Computed properties of Cu3In2Ge (P6/mmm)

Cu3In2Ge was modelled from Ni3In2Sn (P6/mmm; itself a constructed crystal) by replacing Sn by Ge, then replacing Ni by Cu.

Our DFT code relaxed the cell in r2SCAN, with our DFT code's soft PAW datasets, plane waves to 500 eV, Gaussian smearing of 0.1 eV. A copy was also relaxed with the hybrid HSE06 (our DFT code), PBEsol (our DFT code) and the machine-learned potential MACE-MPA-0.

Computing times, on virtual CPUs of a shared Intel Xeon server
Method | k-points | One run
r2SCAN (our DFT code) | 8×8×8 | 68 s on 1 CPU
PBEsol (our DFT code) | 8×8×8 | 49 s on 1 CPU
OFR2 (VASP) | 8×8×8 | not given
r2SCAN (our DFT code, second run) | 8×8×8 | 38 s on 1 CPU
HSE06 (our DFT code) | 7×7×7 | 41 s on 6 CPUs
MACE-MPA-0 | n/a | under 1 s on 1 CPU
One run is the wall time to compute the 6-atom cell from scratch, at fixed geometry with those k-points, plus any analysis of its bands, orbitals and charges, which differs between methods.

HSE06 tends to make a metal's bands too wide and its moments too large, so a GGA is often nearer to measurement. The density of states is a broadened average over interpolated bands, and can be 20% or more from the value at the Fermi level itself.

{"space_group": "P6/mmm (No. 191)", "abc_angstrom": [5.129, 5.129, 4.62], "angles": [90, 90, 120], "sites": [["Cu", "3f", 0, 0.5, 0], ["In", "2d", 0.3333, 0.6667, 0.5], ["Ge", "1a", 0, 0, 0]]}

Property | Method and value
Formation energy (eV/atom) | r2SCAN gives 0.056, HSE06 gives 0.049, PBEsol gives 0.045, MACE-MPA-0 gives 0.058
Volume per atom (Å³) | r2SCAN gives 17.55, HSE06 gives 17.90, PBEsol gives 17.23, MACE-MPA-0 gives 18.32
Bulk modulus (GPa) | HSE06 gives 83, PBEsol gives 96, MACE-MPA-0 gives 77
Density of states at E_F (states/eV per atom) | r2SCAN gives 0.35, HSE06 gives 0.33, PBEsol gives 0.37
Highest phonon at Γ (cm⁻¹) | r2SCAN gives 232, PBEsol gives 238, MACE-MPA-0 gives 215

It has no band gap in r2SCAN, and the states at the Fermi level are mainly In p and Ge p. It has none in HSE06 either.

At 0 K, r2SCAN finds no imaginary vibration at the zone centre. In r2SCAN it is unstable against its elements.